Relaxed surfaces of PtSi (Pnma)

Miller indices refer to the conventional cell with roughly a = 5.6 Å, b = 3.6 Å, c = 5.9 Å. A slab's termination, or an adsorbate's site, needn't be the most stable one. Unless it was free, the lattice is the bulk crystal's, which may come from another functional.

A (011) slab with H added as an adsorbate (1 H, 12 Pt and 12 Si atoms), relaxed in r2SCAN with the first 14 atoms held:
25
Lattice="5.616 0 0 0 6.9595 0 0 0 22.4446" pbc="T T F"
Si 3.802 0.786 5.96
Si 4.622 4.266 5.96
Pt 5.613 2.196 6.868
Pt 2.811 5.676 6.868
Pt 2.853 2.817 7.049
Pt 5.571 6.296 7.049
Si 1.785 0.767 7.813
Si 1.023 4.246 7.813
Si 4.618 2.593 8.946
Si 3.806 6.072 8.946
Pt 5.577 0.517 9.799
Pt 2.847 3.997 9.799
Pt 2.769 1.09 10.146
Pt 0.039 4.569 10.146
Si 1.063 2.532 10.925
Si 1.744 6.012 10.942
Si 4.563 0.869 12.134
Si 3.771 4.338 12.111
Pt 5.615 5.775 12.859
Pt 2.735 2.29 12.95
Pt 5.597 2.922 12.987
Pt 2.768 6.384 13.048
Si 0.972 0.835 13.934
Si 1.771 4.336 13.914
H 0.626 0.858 15.378

A (011) slab with CO added as an adsorbate (1 C, 1 O, 12 Pt and 12 Si atoms), relaxed in r2SCAN with the first 14 atoms held:
26
Lattice="5.616 0 0 0 6.9595 0 0 0 22.4446" pbc="T T F"
Si 3.802 0.786 5.96
Si 4.622 4.266 5.96
Pt 5.613 2.196 6.868
Pt 2.811 5.676 6.868
Pt 2.853 2.817 7.049
Pt 5.571 6.296 7.049
Si 1.785 0.767 7.813
Si 1.023 4.246 7.813
Si 4.618 2.593 8.946
Si 3.806 6.072 8.946
Pt 5.577 0.517 9.799
Pt 2.847 3.997 9.799
Pt 2.769 1.09 10.146
Pt 0.039 4.569 10.146
Si 1.043 2.516 10.93
Si 1.75 6.014 10.939
Si 4.658 0.811 12.125
Si 3.875 4.309 12.097
Pt 2.82 2.239 12.859
Pt 0.063 5.732 12.922
Pt 0.028 2.85 13.046
Pt 2.828 6.355 13.039
Si 1.829 4.263 13.8
Si 1.044 0.812 13.972
C 2.252 4.142 15.579
O 2.53 4.07 16.686

A (011) slab with CO added as an adsorbate (1 C, 1 O, 12 Pt and 12 Si atoms), relaxed in r2SCAN with the first 14 atoms held:
26
Lattice="5.616 0 0 0 6.9595 0 0 0 22.4446" pbc="T T F"
Si 3.802 0.786 5.96
Si 4.622 4.266 5.96
Pt 5.613 2.196 6.868
Pt 2.811 5.676 6.868
Pt 2.853 2.817 7.049
Pt 5.571 6.296 7.049
Si 1.785 0.767 7.813
Si 1.023 4.246 7.813
Si 4.618 2.593 8.946
Si 3.806 6.072 8.946
Pt 5.577 0.517 9.799
Pt 2.847 3.997 9.799
Pt 2.769 1.09 10.146
Pt 0.039 4.569 10.146
Si 1.038 2.516 10.854
Si 1.709 6.034 11.036
Si 4.616 0.868 12.147
Si 3.816 4.477 12.147
Pt 2.784 2.343 12.682
Pt 5.594 3.006 12.858
Pt 0.036 5.903 13.056
Pt 2.759 6.39 13.149
Si 1.751 4.145 14.046
Si 1.158 1.192 14.069
C 1.574 2.731 15.574
O 1.652 2.711 16.737

A (011) slab (12 Pt and 12 Si atoms), relaxed in r2SCAN with the first 14 atoms held:
24
Lattice="5.616 0 0 0 6.9595 0 0 0 22.4446" pbc="T T F"
Si 3.802 0.786 5.96
Si 4.622 4.266 5.96
Pt 5.613 2.196 6.868
Pt 2.811 5.676 6.868
Pt 2.853 2.817 7.049
Pt 5.571 6.296 7.049
Si 1.785 0.767 7.813
Si 1.023 4.246 7.813
Si 4.618 2.593 8.946
Si 3.806 6.072 8.946
Pt 5.577 0.517 9.799
Pt 2.847 3.997 9.799
Pt 2.769 1.09 10.146
Pt 0.039 4.569 10.146
Si 1.068 2.532 10.953
Si 1.739 6.012 10.95
Si 4.602 0.854 12.123
Si 3.823 4.332 12.122
Pt 2.769 2.282 12.893
Pt 0.038 5.759 12.891
Pt 0.013 2.901 13.026
Pt 2.794 6.385 13.02
Si 0.997 0.838 13.967
Si 1.811 4.321 13.963

A (011) slab (12 Pt and 12 Si atoms), relaxed in HSE06+D4 with the first 14 atoms held:
24
Lattice="5.616 0 0 0 6.9595 0 0 0 22.4446" pbc="T T F"
Si 3.802 0.786 5.96
Si 4.622 4.266 5.96
Pt 5.613 2.196 6.868
Pt 2.811 5.676 6.868
Pt 2.853 2.817 7.049
Pt 5.571 6.296 7.049
Si 1.785 0.767 7.813
Si 1.023 4.246 7.813
Si 4.618 2.593 8.946
Si 3.806 6.072 8.946
Pt 5.577 0.517 9.799
Pt 2.847 3.997 9.799
Pt 2.769 1.09 10.146
Pt 0.039 4.569 10.146
Si 1.057 2.533 10.884
Si 1.751 6.013 10.884
Si 4.6 0.903 12.056
Si 3.824 4.383 12.056
Pt 2.766 2.331 12.792
Pt 0.042 5.811 12.792
Pt 0.012 2.955 12.939
Pt 2.796 6.435 12.939
Si 1 0.894 13.845
Si 1.808 4.374 13.845

A (011) slab with H added as an adsorbate (1 H, 12 Pt and 12 Si atoms), relaxed in HSE06+D4 with the first 14 atoms held:
25
Lattice="5.616 0 0 0 6.9595 0 0 0 22.4446" pbc="T T F"
Si 3.802 0.786 5.96
Si 4.622 4.266 5.96
Pt 5.613 2.196 6.868
Pt 2.811 5.676 6.868
Pt 2.853 2.817 7.049
Pt 5.571 6.296 7.049
Si 1.785 0.767 7.813
Si 1.023 4.246 7.813
Si 4.618 2.593 8.946
Si 3.806 6.072 8.946
Pt 5.577 0.517 9.799
Pt 2.847 3.997 9.799
Pt 2.769 1.09 10.146
Pt 0.039 4.569 10.146
Si 1.052 2.526 10.849
Si 1.755 6.013 10.872
Si 3.78 4.37 12.043
Si 4.561 0.897 12.072
Pt 0.002 5.809 12.787
Pt 2.735 2.323 12.881
Pt 5.597 2.952 12.895
Pt 2.767 6.42 12.972
Si 1.776 4.369 13.746
Si 0.976 0.874 13.831
H 0.595 0.911 15.263

A (011) slab with CO added as an adsorbate (1 C, 1 O, 12 Pt and 12 Si atoms), relaxed in HSE06+D4 with the first 14 atoms held:
26
Lattice="5.616 0 0 0 6.9595 0 0 0 22.4446" pbc="T T F"
Si 3.802 0.786 5.96
Si 4.622 4.266 5.96
Pt 5.613 2.196 6.868
Pt 2.811 5.676 6.868
Pt 2.853 2.817 7.049
Pt 5.571 6.296 7.049
Si 1.785 0.767 7.813
Si 1.023 4.246 7.813
Si 4.618 2.593 8.946
Si 3.806 6.072 8.946
Pt 5.577 0.517 9.799
Pt 2.847 3.997 9.799
Pt 2.769 1.09 10.146
Pt 0.039 4.569 10.146
Si 1.039 2.522 10.864
Si 1.759 6.011 10.859
Si 3.883 4.355 12.026
Si 4.662 0.858 12.059
Pt 2.828 2.283 12.776
Pt 0.062 5.782 12.866
Pt 2.834 6.412 12.939
Pt 0.028 2.909 12.971
Si 1.834 4.318 13.666
Si 1.054 0.875 13.82
C 2.338 4.234 15.441
O 2.647 4.186 16.531
